RaAg2SiTe4 (I222)

This crystal was derived from RaAg2SiSe4 (I222; itself a constructed crystal) by replacing Se by Te.

How was it computed?
The geometry is from r2SCAN (VASP, 450 eV cutoff) under symmetry constraints. Single-point runs followed with mBEEF (VASP). Values from PBEsol (VASP) follow a separate relaxation.

Computing times, on virtual CPUs of a shared AMD EPYC server
Method | k-points | One run
r2SCAN (VASP) | 5×5×5 | 6.8 min on 2 CPUs
PBEsol (VASP) | 5×5×5 | 4 min on 1 CPU
SCAN (VASP) | 5×5×5 | 13 min on 1 CPU
mBEEF (VASP) | 5×5×5 | 8.9 min on 1 CPU
One run is the wall time to compute the 8-atom cell from scratch, at fixed geometry with those k-points, plus any analysis of its bands, orbitals and charges, which differs between methods.

Spin-orbit coupling is left out of the properties listed below, though the crystal holds Ra and Te. mBEEF is a meta-GGA that was fitted to molecules, solids and adsorption together. mBEEF typically makes a semiconductor's gap 0.5 eV too narrow.

Where are the atoms?
The crystal is orthorhombic (I222). Its primitive cell in fractional coordinates:
a, b, c = 7.108, 7.108, 7.108 Å; α, β, γ = 117.04°, 110.6°, 101.16°
Si 0.5 0 0.5
Te 0.1563 0.0352 0.5108
Te 0.5244 0.6455 0.4892
Te 0.8437 0.3545 0.8789
Te 0.4756 0.9648 0.1211
Ag 0.3321 0.3321 0
Ag 0.6679 0.6679 0
Ra 0 0.5 0.5

Ra has 8 Te at 3.71 Å; Si has 4 Te at 2.53 Å.

What does the calculation predict?
Property | Method and value
Band gap (eV) | r2SCAN gives 0.26, PBEsol gives 0.00, mBEEF gives 0.38
Formation energy (eV/atom) | r2SCAN gives −0.618, PBEsol gives −0.461
Volume per atom (Å³) | r2SCAN gives 33.89, PBEsol gives 31.75
Harmonic-mean electron mass (m_e) | mBEEF gives 0.374
Harmonic-mean hole mass (m_e) | mBEEF gives 0.32

The r2SCAN gap is so narrow that the bands may be crossed or inverted. The hybrid HSE06 in the program VASP has no result, as it relaxes the crystal to another structure. The machine-learned potential PET-MAD-S 1.6 has no result, as it relaxes the crystal to another structure.